Relaxed point defects in Nb8Ni2PdSb4 (I-42m)

Each is one defect in a periodic cell, named by the atoms that it adds and removes. Nearby atoms may have rearranged, and its site needn't be the most stable one. Unless it was free, the lattice is the bulk crystal's, which may come from another functional.

One interstitial O atom (Nb40Ni10OPd5Sb20), relaxed in PBEsol with the lattice free:
76
Lattice="-0.0021 -10.4632 0.0001 -5.2305 5.2306 12.1687 -20.9263 -0.0042 24.3375" pbc="T T T"
Nb -0.844 -3.081 1.153
Sb -1.596 -1.598 3.479
Nb -2.167 -4.406 3.601
Nb -3.075 -9.641 3.684
Sb -3.62 -3.622 5.935
Nb -3.076 -0.816 5.998
Nb -4.387 -8.305 6.122
Pd -5.164 -5.166 7.336
Ni -5.192 0.002 7.297
Nb -6.08 -8.298 8.42
Nb -4.429 -2.158 8.481
Sb -6.832 -3.656 8.67
Ni -5.24 0.016 9.727
Sb -6.815 -6.817 10.773
Nb -7.399 0.847 10.905
Nb -8.305 -4.409 11.01
Nb -6.06 -2.174 11.012
Sb -8.858 -1.61 11.101
Pd -5.246 -5.247 12.146
Ni -5.232 -0.011 12.165
Nb -8.312 -6.079 13.321
Sb -8.894 1.565 13.258
Nb -11.314 -7.387 13.419
Nb -9.625 -3.092 13.432
Nb -7.383 -0.853 13.419
Sb -6.802 -3.668 13.525
Ni -10.458 -5.248 14.596
Pd -10.475 -0.015 14.644
Nb -11.289 -3.104 15.764
Nb -9.635 3.062 15.769
Sb -12.079 -8.822 15.913
Nb -12.637 -6.037 15.859
Sb -8.818 -1.618 15.913
Ni -10.495 -5.24 17.046
Sb -11.662 -1.203 17.698
Nb -12.616 -4.341 18.294
Nb -14.8 -2.156 18.294
Nb -13.534 0.842 18.291
Nb -11.297 3.081 18.296
Sb -14.103 -6.802 18.372
O -12.923 -2.464 19.367
Ni -15.69 0.035 19.466
Sb -17.341 -6.882 20.469
Nb -13.527 -0.851 20.589
Nb -16.502 -2.134 20.706
Nb -14.868 2.168 20.734
Nb -12.591 4.421 20.706
Sb -14.4 -3.94 20.753
Ni -15.676 -0.013 21.896
Pd -15.948 -5.488 22.065
Sb -19.344 -8.885 22.991
Nb -18.782 -6.071 23.064
Nb -14.846 -2.172 23.074
Nb -16.529 2.141 23.063
Nb -17.866 -0.834 23.18
Sb -17.302 -3.631 23.27
Ni -15.704 -0.005 24.333
Sb -17.271 3.649 25.407
Nb -20.091 -7.398 25.514
Nb -17.856 0.832 25.514
Nb -18.784 -4.398 25.601
Sb -19.36 -1.575 25.694
Ni -20.94 -5.231 26.765
Sb -19.333 1.588 27.903
Nb -18.794 4.401 27.933
Nb -21.729 -7.41 28.028
Nb -20.102 -3.079 28.022
Ni -20.932 -5.268 29.215
Pd -20.96 -0.039 29.189
Nb -21.741 -3.082 30.336
Nb -23.074 -6.072 30.465
Sb -22.492 1.587 30.541
Nb -23.083 -4.434 32.819
Nb -23.985 0.82 32.903
Sb -24.579 3.626 33.007
Nb -25.331 2.152 35.348
